Relaxed crystal structures

GaNb3N6 (P-3m1), relaxed in r2SCAN:
{"group": "P-3m1", "cell": {"a": 3.308, "c": 12.802}, "sites": [["Ga", "1a", 0, 0, 0], ["Nb", "1b", 0, 0, 0.5], ["Nb", "2d", "1/3", "2/3", 0.2299], ["N", "2d", "1/3", "2/3", 0.0812], ["N", "2d", "1/3", "2/3", 0.4216], ["N", "2d", "1/3", "2/3", 0.7474]]}

GaNb3N6 (Ia-3), relaxed in r2SCAN:
{"group": "Ia-3", "cell": {"a": 9.695}, "sites": [["Ga", "8b", 0.25, 0.25, 0.25], ["Nb", "24d", 0.4654, 0, 0.25], ["N", "48e", 0.3962, 0.1518, 0.3774]]}

GaNb3N6 (Pna21), relaxed in r2SCAN:
{"group": "Pna2_1", "cell": {"a": 5.257, "b": 9.141, "c": 9.842}, "sites": [["Nb", "4a", 0.1884, 0.1416, 0.5807], ["Nb", "4a", 0.6876, 0.0497, 0.8081], ["Ga", "4a", 0.1749, 0.1561, 0.0025], ["Nb", "4a", 0.7864, 0.1649, 0.3011], ["N", "4a", 0.9862, 0.3284, 0.4291], ["N", "4a", 0.5166, 0.4877, 0.4344], ["N", "4a", 0.6475, 0.9972, 0.1977], ["N", "4a", 0.1506, 0.1658, 0.199], ["N", "4a", 0.8519, 0.1728, 0.6714], ["N", "4a", 0.5118, 0.1696, 0.9335]]}

GaNb3N6 (F222), relaxed in r2SCAN:
{"group": "F222", "cell": {"a": 4.213, "b": 12.631, "c": 16.472}, "sites": [["Ga", "8f", 0, 0.3414, 0], ["Nb", "8g", 0, 0, 0.3384], ["Nb", "16k", 0.0034, 0.1649, 0.1629], ["N", "16k", 0.2501, 0.085, 0.0777], ["N", "8h", 0.25, 0.25, 0.9297], ["N", "8g", 0, 0, 0.2033], ["N", "16k", -0.0001, 0.3316, 0.2004]]}

GaNb3N6 (Pnma), relaxed in r2SCAN:
{"group": "Pbnm", "cell": {"a": 5.006, "b": 10.54, "c": 9.006}, "sites": [["Nb", "8d", 0.9532, 0.6298, 0.4395], ["Nb", "4c", 0.9724, 0.9178, 0.25], ["Ga", "4c", 0.4258, 0.7152, 0.25], ["N", "4c", 0.7979, 0.712, 0.25], ["N", "4c", 0.2675, 0.5503, 0.25], ["N", "8d", 0.2262, 0.7936, 0.0899], ["N", "8d", 0.7167, 0.9609, 0.0844]]}

GaNb3N6 (Amm2), relaxed in r2SCAN:
{"group": "Amm2", "cell": {"a": 6.471, "b": 4.065, "c": 9.956}, "sites": [["Ga", "2a", 0, 0, 0], ["Nb", "2b", 0.5, 0, 0.0019], ["Nb", "4c", 0.2372, 0, 0.6773], ["N", "2a", 0, 0, 0.543], ["N", "2a", 0, 0, 0.8105], ["N", "2b", 0.5, 0, 0.5364], ["N", "2b", 0.5, 0, 0.8083], ["N", "4c", 0.2478, 0, 0.1191]]}

GaNb3N6 (P-3m1), relaxed in r2SCAN:
{"group": "P-3m1", "cell": {"a": 6.128, "c": 14.632}, "sites": [["Nb", "1a", 0, 0, 0], ["Nb", "6i", 0.1703, 0.8297, 0.1755], ["Nb", "2d", "2/3", "1/3", 0.3149], ["Nb", "3f", 0.5, 0, 0.5], ["Ga", "2d", "2/3", "1/3", 0.0462], ["Ga", "2c", 0, 0, 0.3777], ["N", "2d", "1/3", "2/3", 0.0924], ["N", "6i", 0.8443, 0.1557, 0.0861], ["N", "2c", 0, 0, 0.2451], ["N", "6i", 0.5021, 0.4979, 0.2421], ["N", "2d", "1/3", "2/3", 0.4341], ["N", "6i", 0.823, 0.177, 0.4143]]}

GaNb3N6 (Cmc21), relaxed in r2SCAN:
{"group": "Cmc2_1", "cell": {"a": 8.172, "b": 10.225, "c": 5.136}, "sites": [["Nb", "8b", 0.1889, 0.1006, 0.44], ["Nb", "4a", 0, 0.4026, 0.3383], ["Ga", "4a", 0, 0.1977, 0.9326], ["N", "8b", 0.1623, 0.5327, 0.1403], ["N", "8b", 0.1687, 0.2773, 0.145], ["N", "4a", 0, 0.0304, 0.1053], ["N", "4a", 0, 0.2217, 0.5673]]}

GaNb3N6 (P1), relaxed in r2SCAN:
{"group": "P1", "cell": {"a": 3.916, "b": 5.509, "c": 49.811, "alpha": 93.54, "beta": 89.82, "gamma": 69.31}, "sites": [["Nb", "1a", 0.87, 0.26, 0.9877], ["Nb", "1a", 0.1386, 0.7368, 0.0114], ["Nb", "1a", 0.8049, 0.42, 0.0513], ["Nb", "1a", 0.1241, 0.7693, 0.0905], ["Nb", "1a", 0.8512, 0.3116, 0.1155], ["Nb", "1a", 0.1679, 0.6769, 0.1544], ["Nb", "1a", 0.8148, 0.3796, 0.1941], ["Nb", "1a", 0.0694, 0.8697, 0.2188], ["Nb", "1a", 0.7246, 0.5556, 0.2579], ["Nb", "1a", 0.0491, 0.9043, 0.2974], ["Nb", "1a", 0.7765, 0.4463, 0.3222], ["Nb", "1a", 0.0931, 0.8112, 0.3612], ["Nb", "1a", 0.74, 0.514, 0.4008], ["Nb", "1a", 0.9946, 0.0042, 0.4256], ["Nb", "1a", 0.6498, 0.6902, 0.4646], ["Nb", "1a", 0.9743, 0.0389, 0.5042], ["Nb", "1a", 0.7016, 0.5811, 0.529], ["Nb", "1a", 1.0176, -0.053, 0.5681], ["Nb", "1a", 0.6631, 0.6525, 0.6078], ["Nb", "1a", 0.9218, 0.1361, 0.6318], ["Nb", "1a", 0.5722, 0.8348, 0.6717], ["Nb", "1a", 0.856, 0.2458, 0.7014], ["Nb", "1a", 0.7052, 0.8352, 0.7404], ["Nb", "1a", 0.2948, 0.5928, 0.9464], ["Ga", "1a", 0.0242, 0.271, 0.7686], ["Ga", "1a", 0.3009, 0.6904, 0.7893], ["Ga", "1a", 0.6005, 0.0977, 0.8112], ["Ga", "1a", 0.8879, 0.5143, 0.8322], ["Ga", "1a", 0.1788, -0.0726, 0.8544], ["Ga", "1a", 0.4718, 0.3442, 0.875], ["Ga", "1a", 0.7557, 0.7513, 0.8976], ["Ga", "1a", 0.058, 0.1691, 0.9179], ["N", "1a", 0.0518, 0.8854, 0.9755], ["N", "1a", 0.3296, 0.3728, 0.985], ["N", "1a", 0.7018, 0.6178, 0.0162], ["N", "1a", 0.9683, 0.0977, 0.0253], ["N", "1a", 0.239, 0.5418, 0.0524], ["N", "1a", 0.9481, 0.122, 0.0794], ["N", "1a", 0.6828, 0.6524, 0.0888], ["N", "1a", 0.2901, 0.4346, 0.1195], ["N", "1a", 1.0237, -0.0331, 0.1287], ["N", "1a", 0.7269, 0.5586, 0.1558], ["N", "1a", 0.9989, 0.013, 0.1828], ["N", "1a", 0.2574, 0.4946, 0.1921], ["N", "1a", 0.6278, 0.7523, 0.2229], ["N", "1a", 0.8872, 0.232, 0.2321], ["N", "1a", 0.1647, 0.6754, 0.2592], ["N", "1a", 0.8732, 0.2563, 0.2862], ["N", "1a", 0.6079, 0.7867, 0.2954], ["N", "1a", 0.2152, 0.5691, 0.3263], ["N", "1a", 0.949, 0.1013, 0.3355], ["N", "1a", 0.652, 0.6931, 0.3626], ["N", "1a", 0.9241, 0.1474, 0.3896], ["N", "1a", 0.1826, 0.629, 0.3988], ["N", "1a", 0.553, 0.8868, 0.4297], ["N", "1a", 0.8125, 0.3665, 0.4389], ["N", "1a", 0.0899, 0.8099, 0.4659], ["N", "1a", 0.7983, 0.391, 0.493], ["N", "1a", 0.5331, -0.0788, 0.5022], ["N", "1a", 0.1402, 0.704, 0.5331], ["N", "1a", 0.8742, 0.2358, 0.5422], ["N", "1a", 0.5779, 0.8262, 0.5696], ["N", "1a", 0.8473, 0.2861, 0.5961], ["N", "1a", 0.1089, 0.7613, 0.6053], ["N", "1a", 0.4801, 0.0174, 0.6347], ["N", "1a", 0.7411, 0.4934, 0.6478], ["N", "1a", 1.0151, -0.0536, 0.6702], ["N", "1a", 0.4089, 0.1572, 0.6998], ["N", "1a", 0.6693, 0.6234, 0.7063], ["N", "1a", 0.9387, 0.0847, 0.7369], ["N", "1a", 0.083, 0.5812, 0.7577], ["N", "1a", 0.4333, -0.0244, 0.7778], ["N", "1a", 0.7019, 0.3922, 0.7994], ["N", "1a", 0.0025, 0.8063, 0.8213], ["N", "1a", 0.2868, 0.2195, 0.8424], ["N", "1a", 0.5853, 0.6341, 0.8638], ["N", "1a", 0.8626, 0.0477, 0.8857], ["N", "1a", 0.179, 0.4615, 0.907], ["N", "1a", 0.4184, -0.1404, 0.9274], ["N", "1a", 0.8143, 0.3977, 0.9485]]}

GaNb3N6 (P1), no spin, relaxed in r2SCAN:
{"group": "P1", "cell": {"a": 3.906, "b": 5.51, "c": 24.929, "alpha": 92.57, "beta": 89.9, "gamma": 69.26}, "sites": [["Nb", "1a", 0.87, 0.262, 0.9754], ["Nb", "1a", 0.1388, 0.7352, 0.023], ["Nb", "1a", 0.8099, 0.4101, 0.1024], ["Nb", "1a", 0.133, 0.7527, 0.1811], ["Nb", "1a", 0.8633, 0.2907, 0.2309], ["Nb", "1a", 0.1825, 0.6511, 0.3089], ["Nb", "1a", 0.8335, 0.3478, 0.3883], ["Nb", "1a", 0.0945, 0.8261, 0.4364], ["Nb", "1a", 0.7506, 0.5129, 0.516], ["Nb", "1a", 0.0397, 0.9202, 0.5765], ["Nb", "1a", 0.8388, 0.5285, 0.6517], ["Nb", "1a", 0.2873, 0.6019, 0.8931], ["Ga", "1a", 0.1694, 0.9523, 0.7108], ["Ga", "1a", 0.4477, 0.3708, 0.7491], ["Ga", "1a", 0.7461, 0.7675, 0.7961], ["Ga", "1a", 0.0446, 0.1849, 0.8355], ["N", "1a", 0.0472, 0.8902, 0.9513], ["N", "1a", 0.3275, 0.3761, 0.9703], ["N", "1a", 0.7029, 0.6148, 0.0325], ["N", "1a", 0.9713, 0.0934, 0.0507], ["N", "1a", 0.2438, 0.5329, 0.1048], ["N", "1a", 0.9558, 0.1076, 0.1589], ["N", "1a", 0.6919, 0.6357, 0.1775], ["N", "1a", 0.302, 0.4136, 0.2392], ["N", "1a", 0.0369, 0.9435, 0.2573], ["N", "1a", 0.7437, 0.5286, 0.3121], ["N", "1a", 0.015, 0.9838, 0.3651], ["N", "1a", 0.2781, 0.4583, 0.3835], ["N", "1a", 0.6524, 0.7081, 0.4425], ["N", "1a", 0.9168, 0.1821, 0.4679], ["N", "1a", 0.1906, 0.6318, 0.5136], ["N", "1a", 0.596, 0.8228, 0.5753], ["N", "1a", 0.8399, 0.2956, 0.5846], ["N", "1a", 0.1284, 0.7498, 0.6469], ["N", "1a", 0.2172, 0.264, 0.6872], ["N", "1a", 0.5885, 0.6564, 0.7278], ["N", "1a", 0.8398, 0.0689, 0.7715], ["N", "1a", 0.1721, 0.4776, 0.8146], ["N", "1a", 0.4053, 0.873, 0.8549], ["N", "1a", 0.8092, 0.4073, 0.8972]]}

GaNb3N6 (Cm), relaxed in r2SCAN:
{"group": "Cm", "cell": {"a": 13.205, "b": 3.185, "c": 6.066, "beta": 103.94}, "sites": [["Ga", "2a", 0.0905, 0, 0.7946], ["Nb", "2a", 0.9181, 0, 0.2341], ["Nb", "2a", 0.3532, 0, 0.7198], ["Nb", "2a", 0.6688, 0, 0.328], ["N", "2a", 0.1556, 0, 0.1193], ["N", "2a", 0.8401, 0, 0.9196], ["N", "2a", 0.4996, 0, 0.2818], ["N", "2a", 0.4999, 0, 0.757], ["N", "2a", 0.8293, 0, 0.4504], ["N", "2a", 0.1752, 0, 0.5778]]}

GaNb3N6 (R3), relaxed in r2SCAN:
{"group": "R3", "cell": {"a": 5.244, "c": 14.33}, "sites": [["Ga", "3a", 0, 0, 0.355], ["Nb", "3a", 0, 0, 0.1288], ["Nb", "3a", 0, 0, 0.63], ["Nb", "3a", 0, 0, 0.8478], ["N", "9b", 0.3124, -0.0015, 0.2387], ["N", "9b", 0.6891, -0.0082, 0.7395]]}

GaNb3N6 (P21/m), relaxed in r2SCAN:
{"group": "P2_1/m", "cell": {"a": 5.868, "b": 3.216, "c": 11.407, "beta": 90.37}, "sites": [["Ga", "2e", 0.1192, 0.25, 0.274], ["Nb", "2e", 0.4033, 0.25, 0.7753], ["Nb", "2e", 0.7527, 0.25, 0.4632], ["Nb", "2e", 0.7627, 0.25, 0.9725], ["N", "2e", 0.1209, 0.25, 0.4392], ["N", "2e", 0.1306, 0.25, 0.936], ["N", "2e", 0.4683, 0.25, 0.5979], ["N", "2e", 0.4963, 0.25, 0.0986], ["N", "2e", 0.7607, 0.25, 0.7884], ["N", "2e", 0.7937, 0.25, 0.2796]]}
